Relaxed structures from a DFT study of H2O adsorbed on bare tetragonal SrTiO3(001), SrO-ended

They can include metastable forms and reference structures, such as a clean host or a free molecule. Learned potentials proposed many of the starting structures, and made any amorphous part.

A slab (H2O57Sr24Ti16), relaxed in r2SCAN+rVV10 with the first 40 atoms held:
99
Lattice="11.0046 0 0 0 11.0046 0 0 0 25" pbc="T T F"
O 5.495 0.001 5
O 10.998 0.001 5
O 2.754 2.752 5
O 8.257 2.752 5
O 5.495 5.503 5
O 10.998 5.503 5
O 2.754 8.255 5
O 8.257 8.255 5
Sr 2.751 0.003 5.193
Sr 8.253 0.003 5.193
Sr 5.499 2.754 5.193
Sr 11.001 2.754 5.193
Sr 2.751 5.505 5.193
Sr 8.253 5.505 5.193
Sr 5.499 8.256 5.193
Sr 11.001 8.256 5.193
Ti 5.501 0.002 6.918
Ti 11.003 0.002 6.918
Ti 2.749 2.753 6.918
Ti 8.252 2.753 6.918
Ti 5.501 5.505 6.918
Ti 11.003 5.505 6.918
Ti 2.749 8.256 6.918
Ti 8.252 8.256 6.918
O 4.061 1.313 6.957
O 9.564 1.313 6.957
O 1.31 1.441 6.95
O 6.812 1.441 6.95
O 4.188 4.064 6.958
O 9.69 4.064 6.958
O 1.437 4.192 6.951
O 6.939 4.192 6.951
O 4.061 6.816 6.957
O 9.564 6.816 6.957
O 1.31 6.943 6.95
O 6.812 6.943 6.95
O 4.188 9.567 6.958
O 9.69 9.567 6.958
O 1.437 9.694 6.951
O 6.939 9.694 6.951
O 0.033 0.031 8.942
O 5.508 0.016 8.913
Sr 8.252 0.003 8.92
O 2.716 2.722 8.94
Sr 5.495 2.749 8.921
O 8.249 2.738 8.915
Sr 10.996 2.76 8.927
O 0.015 5.503 8.915
Sr 2.748 5.503 8.919
O 5.509 5.507 8.903
Sr 8.249 5.507 8.913
O 8.245 8.25 8.903
Sr 0.003 8.259 8.921
O 2.73 8.251 8.913
Sr 5.503 8.252 8.915
Sr 2.753 11.003 8.931
O 4.062 4.189 10.84
O 4.084 9.671 10.842
O 9.567 9.693 10.842
Ti 0.006 0.008 10.932
O 6.94 1.313 10.892
O 4.181 1.429 10.894
O 9.696 1.447 10.9
Ti 2.742 2.745 10.931
Ti 8.244 2.755 10.909
O 1.303 4.059 10.903
O 6.805 4.06 10.861
O 9.55 4.204 10.853
Ti 5.496 5.496 10.897
Ti 11.001 5.512 10.909
O 1.436 6.816 10.892
O 6.937 6.818 10.864
O 4.182 6.929 10.858
O 9.694 6.949 10.858
Ti 2.754 8.245 10.908
Ti 8.259 8.259 10.898
O 1.322 9.574 10.9
O 6.825 9.572 10.862
Ti 5.511 11.002 10.908
O 1.439 1.312 11.029
Sr 8.236 5.52 12.633
Sr 5.52 8.234 12.629
Sr 5.5 2.766 12.653
Sr 10.893 2.861 12.689
Sr 2.772 5.498 12.651
Sr 10.988 8.255 12.653
Sr 2.857 10.899 12.69
Sr 8.258 10.984 12.651
O 8.25 2.792 12.826
O 5.5 5.504 12.814
O 10.96 5.505 12.826
O 2.793 8.258 12.825
O 8.253 8.252 12.815
O 5.494 10.965 12.824
O 2.863 2.863 12.866
O 10.889 10.895 12.867
H 1.976 1.984 13.85
H 0.767 0.777 13.851
O 1.367 1.386 14.412

A slab (H2O57Sr24Ti16), relaxed in r2SCAN+rVV10 with the first 40 atoms held:
99
Lattice="11.0046 0 0 0 11.0046 0 0 0 25" pbc="T T F"
O 5.495 0.001 5
O 10.998 0.001 5
O 2.754 2.752 5
O 8.257 2.752 5
O 5.495 5.503 5
O 10.998 5.503 5
O 2.754 8.255 5
O 8.257 8.255 5
Sr 2.751 0.003 5.193
Sr 8.253 0.003 5.193
Sr 5.499 2.754 5.193
Sr 11.001 2.754 5.193
Sr 2.751 5.505 5.193
Sr 8.253 5.505 5.193
Sr 5.499 8.256 5.193
Sr 11.001 8.256 5.193
Ti 5.501 0.002 6.918
Ti 11.003 0.002 6.918
Ti 2.749 2.753 6.918
Ti 8.252 2.753 6.918
Ti 5.501 5.505 6.918
Ti 11.003 5.505 6.918
Ti 2.749 8.256 6.918
Ti 8.252 8.256 6.918
O 4.061 1.313 6.957
O 9.564 1.313 6.957
O 1.31 1.441 6.95
O 6.812 1.441 6.95
O 4.188 4.064 6.958
O 9.69 4.064 6.958
O 1.437 4.192 6.951
O 6.939 4.192 6.951
O 4.061 6.816 6.957
O 9.564 6.816 6.957
O 1.31 6.943 6.95
O 6.812 6.943 6.95
O 4.188 9.567 6.958
O 9.69 9.567 6.958
O 1.437 9.694 6.951
O 6.939 9.694 6.951
O 5.487 0.029 8.918
Sr 8.239 0.007 8.92
O 0.059 0.055 8.925
Sr 5.556 2.745 8.928
O 8.247 2.741 8.912
Sr 10.954 2.757 8.932
O 0.035 5.481 8.919
O 5.506 5.506 8.903
Sr 8.261 5.503 8.918
Sr 2.745 5.56 8.922
Sr 0 8.248 8.926
O 8.223 8.231 8.889
O 2.739 8.254 8.913
Sr 5.503 8.26 8.918
Sr 2.747 10.959 8.937
O 2.694 2.708 8.97
Ti 2.761 2.759 10.822
O 4.055 4.195 10.831
O 9.686 6.935 10.846
O 9.548 9.681 10.753
Ti 5.484 0.001 10.944
O 6.938 1.319 10.893
O 9.701 1.447 10.885
O 4.177 1.46 10.938
Ti 8.27 2.744 10.936
O 6.819 4.068 10.87
O 9.559 4.196 10.857
Ti 0.003 5.48 10.949
Ti 5.512 5.506 10.898
O 1.435 6.818 10.891
O 6.934 6.82 10.853
O 4.184 6.945 10.869
Ti 2.747 8.263 10.931
Ti 8.259 8.255 10.873
O 1.318 9.575 10.881
O 6.809 9.571 10.856
O 4.063 9.692 10.872
Ti 10.994 10.991 10.945
O 1.321 4.043 10.975
O 1.462 1.341 11.128
Sr 8.257 5.52 12.629
Sr 5.524 8.248 12.627
Sr 10.963 8.235 12.643
Sr 8.241 10.946 12.635
Sr 5.559 2.781 12.661
Sr 2.8 5.554 12.654
Sr 10.973 2.675 12.791
O 8.267 2.774 12.84
O 5.52 5.527 12.808
O 10.944 5.538 12.839
O 2.765 8.264 12.842
O 8.262 8.264 12.798
O 10.801 10.811 12.781
Sr 2.704 10.938 12.803
O 5.517 10.964 12.839
O 3.072 3.067 12.993
H 2.578 2.562 13.698
O 1.582 1.554 14.431
H 1.562 1.546 15.389

A slab (H2O57Sr24Ti16), relaxed in r2SCAN+rVV10 with the first 40 atoms held:
99
Lattice="11.0046 0 0 0 11.0046 0 0 0 25" pbc="T T F"
O 5.495 0.001 5
O 10.998 0.001 5
O 2.754 2.752 5
O 8.257 2.752 5
O 5.495 5.503 5
O 10.998 5.503 5
O 2.754 8.255 5
O 8.257 8.255 5
Sr 2.751 0.003 5.193
Sr 8.253 0.003 5.193
Sr 5.499 2.754 5.193
Sr 11.001 2.754 5.193
Sr 2.751 5.505 5.193
Sr 8.253 5.505 5.193
Sr 5.499 8.256 5.193
Sr 11.001 8.256 5.193
Ti 5.501 0.002 6.918
Ti 11.003 0.002 6.918
Ti 2.749 2.753 6.918
Ti 8.252 2.753 6.918
Ti 5.501 5.505 6.918
Ti 11.003 5.505 6.918
Ti 2.749 8.256 6.918
Ti 8.252 8.256 6.918
O 4.061 1.313 6.957
O 9.564 1.313 6.957
O 1.31 1.441 6.95
O 6.812 1.441 6.95
O 4.188 4.064 6.958
O 9.69 4.064 6.958
O 1.437 4.192 6.951
O 6.939 4.192 6.951
O 4.061 6.816 6.957
O 9.564 6.816 6.957
O 1.31 6.943 6.95
O 6.812 6.943 6.95
O 4.188 9.567 6.958
O 9.69 9.567 6.958
O 1.437 9.694 6.951
O 6.939 9.694 6.951
O 5.487 0.029 8.918
Sr 8.239 0.007 8.92
O 0.059 0.054 8.924
Sr 5.556 2.745 8.928
O 8.247 2.741 8.912
Sr 10.954 2.757 8.932
O 0.035 5.48 8.919
O 5.506 5.506 8.903
Sr 8.26 5.503 8.918
Sr 2.744 5.561 8.921
Sr 0 8.248 8.926
O 8.223 8.231 8.889
O 2.739 8.254 8.913
Sr 5.503 8.26 8.917
Sr 2.747 10.959 8.937
O 2.694 2.708 8.97
Ti 2.76 2.76 10.821
O 4.056 4.195 10.831
O 9.686 6.934 10.846
O 9.549 9.681 10.753
Ti 5.484 0.001 10.944
O 6.939 1.319 10.892
O 9.701 1.447 10.884
O 4.177 1.459 10.937
Ti 8.27 2.744 10.936
O 6.819 4.068 10.87
O 9.559 4.196 10.857
Ti 0.003 5.481 10.948
Ti 5.512 5.506 10.898
O 1.435 6.818 10.89
O 6.934 6.82 10.852
O 4.184 6.944 10.868
Ti 2.747 8.263 10.931
Ti 8.259 8.255 10.873
O 1.318 9.575 10.881
O 6.809 9.571 10.856
O 4.064 9.691 10.872
Ti 10.994 10.991 10.945
O 1.321 4.043 10.974
O 1.462 1.341 11.127
Sr 8.256 5.52 12.628
Sr 5.524 8.248 12.627
Sr 10.963 8.235 12.643
Sr 8.24 10.947 12.635
Sr 5.558 2.781 12.661
Sr 2.799 5.553 12.653
Sr 10.972 2.675 12.791
O 8.268 2.772 12.84
O 5.52 5.527 12.808
O 10.945 5.538 12.839
O 2.765 8.264 12.841
O 8.263 8.264 12.798
O 10.802 10.812 12.781
Sr 2.704 10.939 12.803
O 5.517 10.964 12.839
O 3.072 3.067 12.992
H 2.579 2.562 13.698
O 1.584 1.554 14.431
H 1.561 1.541 15.389
